Relaxed point defects in HgLi8 (P-31m)

Each is one defect in a periodic cell, named by the atoms that it adds and removes. Nearby atoms may have rearranged, and its site needn't be the most stable one. Unless it was free, the lattice is the bulk crystal's, which may come from another functional.

One interstitial O atom (Hg2Li16O, net moment 1.1 μB), relaxed in r2SCAN with the lattice free:
19
Lattice="0 0 14.4515 -2.6011 -4.5052 14.4515 2.6011 -4.5052 -14.4514" pbc="T T T"
Li 1.754 -3.041 -4.888
Li 0.9 -4.52 -2.343
Li 0.861 -1.494 -2.343
Li 0.007 -6.022 0.117
Li 0.007 -3.018 0.117
Li 1.876 -3.253 2.476
O 0.007 -0.015 3.61
Li 1.144 -4.52 4.744
Li 0.738 -1.282 4.744
Li 0.007 -6.022 7.104
Li 0.007 -3.018 7.104
Hg 0.007 -0.015 7.304
Li -0.886 -4.52 9.564
Li -0.847 -1.494 9.564
Li -1.74 -3.041 12.109
Hg 0.007 -0.015 14.368
Li -1.131 -4.52 16.928
Li -0.725 -1.282 16.928
Li -1.863 -3.253 19.196
